Relaxed structures from a DFT study of Al at the Σ13 (431)[-111] symmetric tilt grain boundary in bcc Mo

They can include metastable forms and reference structures, such as a clean host or a free molecule. Learned potentials proposed many of the starting structures, and made any amorphous part.

A periodic cell (AlMo159), relaxed in r2SCAN with the first 24 atoms held:
160
Lattice="10.9146 0 0 -4.5478 9.2756 0 0 0 25.2111" pbc="T T T"
Mo 1.447 1.663 0.618
Mo 4.175 1.663 0.618
Mo 6.904 1.663 0.618
Mo 9.633 1.663 0.618
Mo -2.049 4.208 0.898
Mo 0.68 4.208 0.898
Mo 3.409 4.208 0.898
Mo 6.138 4.208 0.898
Mo -2.865 6.838 1.715
Mo -0.137 6.838 1.715
Mo 2.592 6.838 1.715
Mo 5.321 6.838 1.715
Mo -0.591 2.2 23.496
Mo 2.138 2.2 23.496
Mo 4.866 2.2 23.496
Mo 7.595 2.2 23.496
Mo -4.323 8.845 24.313
Mo -1.594 8.845 24.313
Mo 1.135 8.845 24.313
Mo 3.864 8.845 24.313
Mo -0.827 6.301 24.593
Mo 1.902 6.301 24.593
Mo 4.63 6.301 24.593
Mo 7.359 6.301 24.593
Mo -3.895 9.245 2.329
Mo -1.168 9.246 2.334
Mo 1.561 9.245 2.333
Mo 4.291 9.246 2.335
Mo -0.268 2.52 2.945
Mo 2.461 2.52 2.945
Mo 5.189 2.521 2.944
Mo 7.918 2.52 2.943
Mo -1.125 4.978 3.458
Mo 1.604 4.978 3.458
Mo 4.333 4.979 3.458
Mo 7.062 4.978 3.46
Mo -2.057 7.483 4.163
Mo 0.671 7.483 4.162
Mo 3.399 7.481 4.16
Mo 6.131 7.483 4.159
Mo 1.576 0.714 4.782
Mo 4.307 0.713 4.781
Mo 7.031 0.716 4.78
Mo 9.762 0.709 4.774
Mo 0.655 3.216 5.382
Mo 3.385 3.214 5.382
Mo 6.111 3.214 5.38
Mo 8.842 3.214 5.384
Mo -0.227 5.704 5.973
Mo 2.503 5.705 5.975
Mo 5.23 5.702 5.975
Mo 7.96 5.703 5.973
Mo -3.887 8.215 6.643
Mo -1.163 8.217 6.642
Mo 1.568 8.213 6.643
Mo 4.301 8.222 6.637
Mo -0.221 1.427 7.234
Mo 2.508 1.429 7.24
Mo 7.962 1.427 7.234
Mo 5.223 1.432 7.255
Mo -1.146 3.931 7.836
Mo 1.586 3.932 7.832
Mo 4.316 3.93 7.832
Mo 7.038 3.931 7.84
Mo 0.663 6.442 8.45
Mo 3.399 6.437 8.448
Mo 6.123 6.433 8.449
Mo -2.051 6.429 8.459
Mo -2.993 8.932 9.154
Mo -0.259 8.941 9.16
Mo 2.467 8.938 9.155
Mo 5.196 8.938 9.152
Mo 0.685 2.121 9.651
Mo 3.386 2.139 9.728
Mo 6.157 2.123 9.672
Mo 8.876 2.113 9.666
Mo 2.531 4.705 10.243
Mo -0.201 4.647 10.292
Mo 5.24 4.674 10.285
Mo 7.966 4.677 10.279
Mo -1.243 7.078 10.89
Mo 1.484 7.075 10.898
Mo 4.221 7.089 10.898
Mo 6.936 7.081 10.891
Mo 2.497 0.383 11.732
Mo 5.226 0.426 11.714
Mo 7.932 0.415 11.711
Mo -0.208 0.473 11.737
Mo -1.033 2.972 11.986
Al 1.709 2.983 11.959
Mo 4.45 2.992 11.993
Mo 7.173 2.967 11.993
Mo -3.277 7.589 13.225
Mo -0.538 7.585 13.217
Mo 2.19 7.608 13.227
Mo 4.919 7.609 13.226
Mo 2.972 5.07 13.447
Mo 0.255 5.02 13.454
Mo 5.697 5.063 13.517
Mo 8.402 5.051 13.513
Mo 1.027 2.41 14.329
Mo 3.754 2.426 14.3
Mo 6.49 2.424 14.32
Mo 9.227 2.427 14.32
Mo 2.062 0.017 14.925
Mo 4.79 0.01 14.924
Mo 7.522 0.023 14.937
Mo 10.25 0.011 14.943
Mo -1.555 6.737 15.535
Mo 1.169 6.735 15.536
Mo 3.895 6.743 15.546
Mo 6.626 6.751 15.552
Mo 2.023 4.279 16.046
Mo -0.701 4.282 16.052
Mo 4.752 4.29 16.053
Mo 7.484 4.287 16.064
Mo 0.229 1.782 16.761
Mo 2.955 1.784 16.757
Mo 5.673 1.785 16.754
Mo 8.412 1.785 16.761
Mo -3.406 8.555 17.38
Mo -0.679 8.556 17.371
Mo 2.049 8.555 17.375
Mo 4.777 8.56 17.382
Mo -2.483 6.052 17.978
Mo 0.244 6.05 17.973
Mo 2.97 6.051 17.975
Mo 5.698 6.053 17.978
Mo -1.604 3.567 18.57
Mo 1.124 3.566 18.567
Mo 3.85 3.565 18.569
Mo 6.578 3.566 18.57
Mo 2.057 1.055 19.238
Mo 4.785 1.054 19.24
Mo 7.511 1.056 19.241
Mo 10.24 1.055 19.245
Mo -1.61 7.844 19.831
Mo 1.116 7.844 19.83
Mo 3.843 7.843 19.833
Mo 6.574 7.844 19.833
Mo -0.689 5.341 20.433
Mo 2.039 5.341 20.433
Mo 4.767 5.342 20.434
Mo 7.497 5.342 20.433
Mo 2.954 2.84 21.048
Mo 5.682 2.84 21.05
Mo 0.226 2.839 21.05
Mo 8.41 2.84 21.051
Mo 1.156 0.336 21.755
Mo 3.884 0.336 21.754
Mo 6.611 0.336 21.755
Mo 9.341 0.338 21.752
Mo -2.536 7.154 22.266
Mo 0.192 7.153 22.266
Mo 2.921 7.155 22.266
Mo 5.649 7.154 22.266
Mo -1.616 4.605 22.881
Mo 1.113 4.605 22.881
Mo 3.841 4.605 22.88
Mo 6.569 4.605 22.881

A periodic cell (AlMo159), relaxed in r2SCAN with the first 24 atoms held:
160
Lattice="10.9146 0 0 -4.5478 9.2756 0 0 0 25.2111" pbc="T T T"
Mo 1.447 1.663 0.618
Mo 4.175 1.663 0.618
Mo 6.904 1.663 0.618
Mo 9.633 1.663 0.618
Mo -2.049 4.208 0.898
Mo 0.68 4.208 0.898
Mo 3.409 4.208 0.898
Mo 6.138 4.208 0.898
Mo -2.865 6.838 1.715
Mo -0.137 6.838 1.715
Mo 2.592 6.838 1.715
Mo 5.321 6.838 1.715
Mo -0.591 2.2 23.496
Mo 2.138 2.2 23.496
Mo 4.866 2.2 23.496
Mo 7.595 2.2 23.496
Mo -4.323 8.845 24.313
Mo -1.594 8.845 24.313
Mo 1.135 8.845 24.313
Mo 3.864 8.845 24.313
Mo -0.827 6.301 24.593
Mo 1.902 6.301 24.593
Mo 4.63 6.301 24.593
Mo 7.359 6.301 24.593
Mo -3.89 9.244 2.328
Mo -1.163 9.245 2.331
Mo 1.566 9.245 2.332
Mo 4.292 9.244 2.329
Mo -0.265 2.517 2.94
Mo 2.465 2.521 2.948
Mo 5.197 2.52 2.943
Mo 7.922 2.523 2.943
Mo -1.117 4.978 3.459
Mo 1.608 4.979 3.459
Mo 4.34 4.979 3.456
Mo 7.068 4.98 3.458
Mo -2.05 7.484 4.162
Mo 0.677 7.484 4.162
Mo 3.408 7.485 4.163
Mo 6.134 7.483 4.162
Mo 1.587 0.713 4.781
Mo 4.315 0.713 4.777
Mo 7.045 0.711 4.781
Mo 9.775 0.72 4.774
Mo 0.667 3.221 5.38
Mo 3.396 3.215 5.371
Mo 6.116 3.217 5.386
Mo 8.854 3.217 5.378
Mo -0.217 5.709 5.969
Mo 2.514 5.706 5.958
Mo 5.244 5.701 5.969
Mo 7.971 5.706 5.971
Mo -3.882 8.218 6.64
Mo 1.574 8.22 6.643
Mo 4.309 8.216 6.641
Mo -1.143 8.213 6.651
Mo -0.216 1.424 7.234
Mo 2.517 1.422 7.227
Mo 5.247 1.429 7.236
Mo 7.975 1.423 7.236
Mo -1.141 3.929 7.833
Mo 1.585 3.925 7.806
Mo 7.066 3.93 7.825
Mo 4.302 3.937 7.856
Mo -2.044 6.444 8.449
Mo 6.149 6.438 8.442
Mo 3.417 6.452 8.418
Mo 0.703 6.411 8.464
Mo -2.982 8.947 9.156
Mo 2.473 8.943 9.165
Mo 5.212 8.947 9.167
Mo -0.251 8.953 9.155
Mo 3.436 2.112 9.665
Mo 6.177 2.126 9.668
Mo 8.899 2.122 9.667
Mo 0.73 2.15 9.661
Mo 5.305 4.676 10.25
Mo -0.203 4.681 10.276
Al 2.589 4.699 10.261
Mo 7.991 4.677 10.273
Mo 4.189 7.038 10.88
Mo -1.25 7.088 10.889
Mo 1.463 7.108 10.895
Mo 6.95 7.087 10.893
Mo 5.229 0.447 11.733
Mo 7.953 0.432 11.726
Mo 10.67 0.425 11.717
Mo 2.488 0.456 11.745
Mo -1.001 2.984 11.983
Mo 1.712 2.967 12.008
Mo 4.424 3.023 11.964
Mo 7.184 2.981 11.988
Mo -3.29 7.601 13.228
Mo -0.565 7.592 13.225
Mo 2.162 7.596 13.221
Mo 4.896 7.602 13.219
Mo 0.195 5.048 13.531
Mo 2.93 5.049 13.541
Mo 5.668 5.063 13.511
Mo 8.385 5.053 13.517
Mo 1.021 2.408 14.296
Mo 3.761 2.429 14.309
Mo 6.476 2.425 14.304
Mo 9.212 2.423 14.315
Mo 2.049 0.019 14.938
Mo 4.775 0.02 14.932
Mo 7.504 0.017 14.929
Mo 10.232 0.017 14.934
Mo 3.877 6.744 15.546
Mo 6.606 6.748 15.55
Mo -1.579 6.748 15.553
Mo 1.148 6.75 15.554
Mo -0.716 4.282 16.059
Mo 2.01 4.285 16.056
Mo 4.743 4.286 16.062
Mo 7.466 4.286 16.059
Mo 0.21 1.782 16.771
Mo 2.937 1.786 16.754
Mo 5.67 1.783 16.76
Mo 8.394 1.784 16.76
Mo -3.422 8.558 17.382
Mo -0.692 8.559 17.381
Mo 2.037 8.558 17.378
Mo 4.762 8.557 17.379
Mo -2.497 6.054 17.98
Mo 0.231 6.054 17.983
Mo 2.959 6.054 17.982
Mo 5.687 6.054 17.981
Mo -1.619 3.567 18.574
Mo 1.113 3.567 18.575
Mo 3.84 3.566 18.571
Mo 6.57 3.567 18.573
Mo 2.049 1.055 19.245
Mo 4.775 1.058 19.241
Mo 7.504 1.057 19.242
Mo 10.233 1.058 19.241
Mo -1.62 7.846 19.835
Mo 1.108 7.846 19.835
Mo 3.838 7.847 19.835
Mo 6.565 7.845 19.833
Mo -0.698 5.343 20.436
Mo 2.031 5.343 20.436
Mo 4.76 5.342 20.435
Mo 7.488 5.343 20.436
Mo 0.219 2.84 21.049
Mo 8.406 2.841 21.049
Mo 2.948 2.84 21.052
Mo 5.677 2.84 21.051
Mo 1.149 0.337 21.754
Mo 3.878 0.336 21.758
Mo 6.606 0.336 21.756
Mo 9.335 0.336 21.757
Mo -2.542 7.154 22.268
Mo 0.187 7.154 22.267
Mo 2.915 7.153 22.268
Mo 5.645 7.153 22.267
Mo -1.619 4.606 22.882
Mo 1.109 4.605 22.882
Mo 3.838 4.606 22.881
Mo 6.567 4.606 22.881

A periodic cell (AlMo159), relaxed in r2SCAN with the first 24 atoms held:
160
Lattice="10.9146 0 0 -4.5478 9.2756 0 0 0 25.2111" pbc="T T T"
Mo 1.447 1.663 0.618
Mo 4.175 1.663 0.618
Mo 6.904 1.663 0.618
Mo 9.633 1.663 0.618
Mo -2.049 4.208 0.898
Mo 0.68 4.208 0.898
Mo 3.409 4.208 0.898
Mo 6.138 4.208 0.898
Mo -2.865 6.838 1.715
Mo -0.137 6.838 1.715
Mo 2.592 6.838 1.715
Mo 5.321 6.838 1.715
Mo -0.591 2.2 23.496
Mo 2.138 2.2 23.496
Mo 4.866 2.2 23.496
Mo 7.595 2.2 23.496
Mo -4.323 8.845 24.313
Mo -1.594 8.845 24.313
Mo 1.135 8.845 24.313
Mo 3.864 8.845 24.313
Mo -0.827 6.301 24.593
Mo 1.902 6.301 24.593
Mo 4.63 6.301 24.593
Mo 7.359 6.301 24.593
Mo -3.899 9.245 2.336
Mo -1.164 9.242 2.334
Mo 1.56 9.245 2.331
Mo 4.288 9.24 2.327
Mo -0.269 2.515 2.947
Mo 2.462 2.515 2.944
Mo 5.19 2.516 2.943
Mo 7.919 2.516 2.947
Mo -1.126 4.975 3.457
Mo 1.604 4.975 3.461
Mo 4.329 4.973 3.461
Mo 7.059 4.975 3.457
Mo -2.059 7.478 4.16
Mo 0.674 7.473 4.164
Mo 3.403 7.483 4.16
Mo 6.129 7.478 4.165
Mo 1.579 0.706 4.777
Mo 4.295 0.709 4.79
Mo 7.034 0.706 4.776
Mo 9.761 0.708 4.777
Mo 0.655 3.208 5.371
Mo 3.385 3.205 5.375
Mo 6.109 3.207 5.38
Mo 8.836 3.21 5.377
Mo -0.235 5.701 5.97
Mo 2.5 5.689 5.976
Mo 5.226 5.692 5.971
Mo 7.965 5.689 5.979
Mo -3.893 8.198 6.631
Mo -1.158 8.202 6.632
Mo 1.568 8.201 6.638
Mo 4.291 8.199 6.637
Mo -0.239 1.406 7.197
Mo 5.235 1.415 7.229
Mo 7.952 1.411 7.226
Mo 2.471 1.427 7.277
Mo 1.59 3.949 7.804
Mo 4.314 3.916 7.837
Mo 7.034 3.924 7.831
Mo -1.122 3.891 7.852
Mo -2.063 6.427 8.448
Mo 0.668 6.426 8.449
Mo 6.122 6.416 8.45
Mo 3.41 6.431 8.457
Mo -2.975 8.877 9.134
Mo -0.25 8.921 9.145
Mo 2.47 8.917 9.151
Mo 5.223 8.953 9.162
Al 0.68 2.102 9.661
Mo 3.444 2.104 9.67
Mo 6.156 2.104 9.661
Mo 8.857 2.102 9.65
Mo 2.495 4.634 10.273
Mo 5.242 4.65 10.284
Mo -0.221 4.68 10.271
Mo 7.967 4.652 10.277
Mo 4.202 7.04 10.901
Mo 6.943 7.045 10.896
Mo -1.244 7.06 10.9
Mo 1.489 7.063 10.896
Mo 2.451 0.417 11.633
Mo 5.218 0.407 11.697
Mo 7.933 0.412 11.705
Mo 10.657 0.385 11.702
Mo -0.956 2.936 11.943
Mo 1.752 2.957 12.012
Mo 4.461 2.954 11.998
Mo 7.184 2.957 11.988
Mo -3.268 7.61 13.22
Mo -0.548 7.634 13.221
Mo 2.183 7.614 13.226
Mo 4.912 7.611 13.226
Mo 0.221 5.074 13.489
Mo 2.959 5.065 13.498
Mo 5.686 5.068 13.497
Mo 8.425 5.059 13.481
Mo 1.048 2.445 14.324
Mo 3.774 2.441 14.333
Mo 6.506 2.439 14.323
Mo 9.235 2.442 14.3
Mo 2.07 0.036 14.931
Mo 4.802 0.038 14.945
Mo 7.528 0.033 14.937
Mo 10.256 0.037 14.931
Mo -1.557 6.758 15.543
Mo 1.169 6.758 15.543
Mo 3.899 6.759 15.547
Mo 6.631 6.756 15.541
Mo -0.702 4.3 16.051
Mo 2.025 4.303 16.06
Mo 4.757 4.301 16.06
Mo 7.488 4.299 16.055
Mo 0.224 1.796 16.763
Mo 2.957 1.797 16.769
Mo 5.688 1.797 16.768
Mo 8.417 1.797 16.76
Mo -3.404 8.568 17.375
Mo -0.675 8.569 17.379
Mo 2.054 8.569 17.382
Mo 4.783 8.567 17.377
Mo -2.482 6.064 17.978
Mo 0.245 6.065 17.979
Mo 2.974 6.066 17.981
Mo 5.704 6.064 17.979
Mo -1.604 3.577 18.571
Mo 1.124 3.578 18.571
Mo 3.854 3.578 18.573
Mo 6.584 3.578 18.572
Mo 2.058 1.065 19.242
Mo 4.788 1.064 19.244
Mo 7.517 1.064 19.243
Mo 10.245 1.065 19.241
Mo -1.61 7.852 19.832
Mo 1.119 7.852 19.834
Mo 3.849 7.853 19.833
Mo 6.577 7.852 19.833
Mo -0.688 5.349 20.434
Mo 2.04 5.35 20.434
Mo 4.769 5.349 20.435
Mo 7.498 5.349 20.435
Mo 0.226 2.846 21.05
Mo 2.955 2.845 21.051
Mo 5.684 2.846 21.05
Mo 8.413 2.845 21.051
Mo 1.156 0.341 21.754
Mo 3.885 0.341 21.755
Mo 6.614 0.341 21.755
Mo 9.343 0.341 21.755
Mo -2.536 7.158 22.267
Mo 0.193 7.158 22.268
Mo 2.921 7.158 22.267
Mo 5.65 7.158 22.267
Mo -1.617 4.607 22.881
Mo 1.112 4.606 22.881
Mo 3.84 4.607 22.88
Mo 6.569 4.607 22.881

A periodic cell (AlMo159), relaxed in r2SCAN with the first 24 atoms held:
160
Lattice="10.9146 0 0 -4.5478 9.2756 0 0 0 25.2111" pbc="T T T"
Mo 1.447 1.663 0.618
Mo 4.175 1.663 0.618
Mo 6.904 1.663 0.618
Mo 9.633 1.663 0.618
Mo -2.049 4.208 0.898
Mo 0.68 4.208 0.898
Mo 3.409 4.208 0.898
Mo 6.138 4.208 0.898
Mo -2.865 6.838 1.715
Mo -0.137 6.838 1.715
Mo 2.592 6.838 1.715
Mo 5.321 6.838 1.715
Mo -0.591 2.2 23.496
Mo 2.138 2.2 23.496
Mo 4.866 2.2 23.496
Mo 7.595 2.2 23.496
Mo -4.323 8.845 24.313
Mo -1.594 8.845 24.313
Mo 1.135 8.845 24.313
Mo 3.864 8.845 24.313
Mo -0.827 6.301 24.593
Mo 1.902 6.301 24.593
Mo 4.63 6.301 24.593
Mo 7.359 6.301 24.593
Mo -3.893 9.242 2.329
Mo -1.164 9.242 2.33
Mo 1.565 9.242 2.328
Mo 4.293 9.242 2.328
Mo -0.266 2.514 2.943
Mo 2.462 2.515 2.943
Mo 5.192 2.515 2.943
Mo 7.921 2.514 2.946
Mo -1.122 4.972 3.457
Mo 1.607 4.972 3.456
Mo 4.334 4.971 3.455
Mo 7.064 4.972 3.454
Mo -2.055 7.476 4.164
Mo 0.678 7.473 4.159
Mo 3.403 7.476 4.157
Mo 6.132 7.471 4.156
Mo 1.581 0.702 4.776
Mo 4.311 0.703 4.774
Mo 7.04 0.703 4.775
Mo 9.771 0.701 4.779
Mo 0.659 3.204 5.379
Mo 3.386 3.204 5.381
Mo 6.114 3.205 5.381
Mo 8.844 3.205 5.379
Mo -0.22 5.689 5.969
Mo 2.508 5.688 5.975
Mo 5.237 5.694 5.966
Mo 7.965 5.688 5.972
Mo -3.882 8.204 6.643
Mo -1.151 8.198 6.628
Mo 1.57 8.202 6.639
Mo 4.305 8.201 6.636
Mo -0.219 1.415 7.232
Mo 2.511 1.414 7.228
Mo 5.241 1.413 7.232
Mo 7.971 1.413 7.23
Mo -1.132 3.906 7.846
Mo 1.584 3.913 7.838
Mo 4.318 3.912 7.838
Mo 7.04 3.913 7.837
Mo -2.055 6.409 8.437
Mo 0.675 6.42 8.446
Mo 3.406 6.412 8.445
Mo 6.122 6.408 8.448
Mo -2.991 8.898 9.104
Mo 2.487 8.92 9.138
Mo -0.268 8.928 9.153
Mo 5.197 8.918 9.151
Mo 0.733 2.072 9.702
Mo 3.432 2.111 9.663
Mo 6.171 2.104 9.664
Mo 8.894 2.107 9.666
Mo -0.217 4.666 10.287
Mo 2.511 4.664 10.28
Mo 5.242 4.654 10.3
Mo 7.967 4.652 10.276
Mo -1.256 7.064 10.866
Mo 1.494 7.074 10.882
Mo 4.211 7.059 10.896
Mo 6.948 7.068 10.888
Mo 5.291 0.41 11.676
Mo 7.963 0.419 11.696
Mo 10.642 0.399 11.73
Al 2.533 0.4 11.751
Mo 4.433 2.924 11.988
Mo -1.011 2.959 11.992
Mo 1.718 3.033 12.004
Mo 7.183 2.968 11.994
Mo -3.288 7.59 13.225
Mo 2.178 7.609 13.223
Mo 4.895 7.604 13.229
Mo -0.57 7.659 13.196
Mo 0.205 5.096 13.504
Mo 2.944 5.062 13.5
Mo 5.662 5.066 13.495
Mo 8.407 5.075 13.493
Mo 6.493 2.441 14.325
Mo 9.215 2.444 14.323
Mo 1.03 2.466 14.329
Mo 3.758 2.454 14.342
Mo 2.052 0.041 14.921
Mo 4.788 0.042 14.938
Mo 7.516 0.033 14.934
Mo 10.244 0.042 14.938
Mo -1.565 6.769 15.545
Mo 1.153 6.767 15.54
Mo 6.616 6.756 15.543
Mo 3.89 6.763 15.552
Mo -0.716 4.309 16.062
Mo 2.011 4.311 16.067
Mo 4.744 4.302 16.06
Mo 7.474 4.306 16.061
Mo 0.214 1.803 16.768
Mo 2.943 1.801 16.772
Mo 5.678 1.798 16.771
Mo 8.404 1.798 16.768
Mo -3.413 8.575 17.366
Mo -0.689 8.573 17.377
Mo 2.04 8.571 17.379
Mo 4.772 8.57 17.38
Mo -2.492 6.071 17.979
Mo 0.234 6.071 17.982
Mo 2.963 6.068 17.98
Mo 5.696 6.068 17.984
Mo -1.613 3.582 18.574
Mo 1.114 3.582 18.576
Mo 3.844 3.579 18.573
Mo 6.575 3.581 18.574
Mo 2.049 1.067 19.244
Mo 4.78 1.067 19.245
Mo 7.508 1.066 19.245
Mo 10.237 1.066 19.244
Mo -1.619 7.855 19.832
Mo 1.111 7.855 19.834
Mo 3.84 7.855 19.834
Mo 6.569 7.855 19.836
Mo -0.696 5.352 20.436
Mo 2.034 5.35 20.436
Mo 4.763 5.351 20.436
Mo 7.492 5.351 20.438
Mo 0.22 2.847 21.053
Mo 2.95 2.848 21.053
Mo 5.678 2.847 21.052
Mo 8.408 2.847 21.052
Mo 1.152 0.342 21.755
Mo 3.881 0.341 21.755
Mo 6.609 0.342 21.756
Mo 9.338 0.342 21.756
Mo -2.539 7.159 22.268
Mo 0.19 7.159 22.268
Mo 2.918 7.159 22.268
Mo 5.646 7.159 22.267
Mo -1.62 4.609 22.884
Mo 1.109 4.608 22.882
Mo 3.839 4.608 22.883
Mo 6.568 4.607 22.881

A periodic cell (AlMo159), relaxed in r2SCAN with the first 24 atoms held:
160
Lattice="10.9146 0 0 -4.5478 9.2756 0 0 0 25.2111" pbc="T T T"
Mo 1.447 1.663 0.618
Mo 4.175 1.663 0.618
Mo 6.904 1.663 0.618
Mo 9.633 1.663 0.618
Mo -2.049 4.208 0.898
Mo 0.68 4.208 0.898
Mo 3.409 4.208 0.898
Mo 6.138 4.208 0.898
Mo -2.865 6.838 1.715
Mo -0.137 6.838 1.715
Mo 2.592 6.838 1.715
Mo 5.321 6.838 1.715
Mo -0.591 2.2 23.496
Mo 2.138 2.2 23.496
Mo 4.866 2.2 23.496
Mo 7.595 2.2 23.496
Mo -4.323 8.845 24.313
Mo -1.594 8.845 24.313
Mo 1.135 8.845 24.313
Mo 3.864 8.845 24.313
Mo -0.827 6.301 24.593
Mo 1.902 6.301 24.593
Mo 4.63 6.301 24.593
Mo 7.359 6.301 24.593
Mo -3.892 9.243 2.332
Mo -1.162 9.244 2.336
Mo 1.566 9.243 2.334
Mo 4.295 9.243 2.33
Mo -0.265 2.518 2.946
Mo 2.465 2.518 2.944
Mo 5.193 2.518 2.945
Mo 7.923 2.518 2.948
Mo -1.117 4.981 3.458
Mo 1.609 4.977 3.46
Mo 4.338 4.976 3.455
Mo 7.066 4.974 3.46
Mo -2.05 7.478 4.162
Mo 0.677 7.482 4.167
Mo 3.41 7.477 4.154
Mo 6.129 7.482 4.167
Mo 1.584 0.709 4.778
Mo 4.311 0.709 4.775
Mo 7.042 0.709 4.769
Mo 9.769 0.707 4.777
Mo 0.657 3.21 5.378
Mo 3.396 3.204 5.388
Mo 6.113 3.214 5.38
Mo 8.846 3.209 5.381
Mo -0.225 5.691 5.971
Mo 2.511 5.689 5.963
Mo 5.238 5.699 5.968
Mo 7.967 5.694 5.971
Mo -3.876 8.209 6.635
Mo -1.159 8.208 6.64
Mo 1.576 8.2 6.606
Mo 4.289 8.215 6.655
Mo -0.21 1.421 7.232
Mo 2.512 1.426 7.231
Mo 7.967 1.432 7.221
Mo 5.265 1.395 7.258
Mo -1.135 3.932 7.836
Mo 1.587 3.919 7.832
Mo 4.319 3.927 7.835
Mo 7.042 3.931 7.836
Mo -2.055 6.425 8.449
Mo 3.406 6.403 8.435
Mo 6.139 6.431 8.446
Mo 0.7 6.457 8.45
Mo 5.236 8.935 9.144
Mo -2.978 8.932 9.152
Mo -0.272 8.924 9.152
Al 2.494 8.917 9.171
Mo 0.714 2.118 9.667
Mo 3.43 2.116 9.663
Mo 8.87 2.086 9.656
Mo 6.156 2.15 9.673
Mo -0.22 4.651 10.273
Mo 2.519 4.658 10.282
Mo 5.241 4.667 10.288
Mo 7.971 4.67 10.28
Mo 1.459 7.029 10.917
Mo -1.251 7.066 10.894
Mo 4.168 7.128 10.854
Mo 6.942 7.067 10.888
Mo 5.264 0.409 11.643
Mo 2.491 0.419 11.711
Mo 10.697 0.43 11.714
Mo 7.97 0.446 11.752
Mo -1.01 2.964 11.982
Mo 1.725 2.964 11.991
Mo 4.451 2.962 11.994
Mo 7.179 2.979 11.995
Mo -3.29 7.599 13.222
Mo -0.562 7.608 13.223
Mo 2.167 7.606 13.23
Mo 4.892 7.59 13.209
Mo 0.215 5.069 13.488
Mo 2.94 5.06 13.508
Mo 5.663 5.061 13.508
Mo 8.401 5.062 13.505
Mo 1.023 2.43 14.319
Mo 3.757 2.432 14.322
Mo 6.488 2.435 14.323
Mo 9.214 2.434 14.316
Mo 2.05 0.024 14.932
Mo 4.784 0.028 14.926
Mo 7.516 0.028 14.936
Mo 10.234 0.018 14.92
Mo -1.57 6.752 15.546
Mo 1.157 6.756 15.548
Mo 3.885 6.752 15.545
Mo 6.612 6.753 15.547
Mo -0.713 4.295 16.062
Mo 2.011 4.294 16.057
Mo 4.742 4.293 16.063
Mo 7.472 4.294 16.06
Mo 0.214 1.788 16.762
Mo 2.943 1.788 16.763
Mo 5.672 1.789 16.766
Mo 8.403 1.789 16.763
Mo -3.419 8.563 17.376
Mo -0.689 8.562 17.377
Mo 2.039 8.562 17.38
Mo 4.769 8.563 17.378
Mo -2.495 6.06 17.98
Mo 0.234 6.058 17.982
Mo 2.963 6.059 17.98
Mo 5.691 6.059 17.981
Mo -1.614 3.572 18.572
Mo 1.115 3.571 18.572
Mo 3.842 3.572 18.572
Mo 6.573 3.571 18.573
Mo 2.05 1.059 19.242
Mo 4.777 1.06 19.242
Mo 7.507 1.06 19.243
Mo 10.235 1.06 19.243
Mo -1.618 7.849 19.832
Mo 1.11 7.848 19.833
Mo 3.839 7.848 19.833
Mo 6.568 7.849 19.833
Mo -0.695 5.346 20.434
Mo 2.033 5.345 20.436
Mo 4.762 5.345 20.435
Mo 7.491 5.345 20.435
Mo 0.221 2.842 21.049
Mo 2.949 2.842 21.051
Mo 5.678 2.842 21.051
Mo 8.407 2.843 21.051
Mo 1.151 0.337 21.756
Mo 3.879 0.338 21.756
Mo 6.609 0.338 21.756
Mo 9.337 0.338 21.756
Mo -2.54 7.155 22.268
Mo 0.188 7.155 22.266
Mo 2.917 7.155 22.268
Mo 5.645 7.155 22.267
Mo -1.62 4.605 22.88
Mo 1.109 4.607 22.881
Mo 3.839 4.605 22.881
Mo 6.567 4.606 22.881
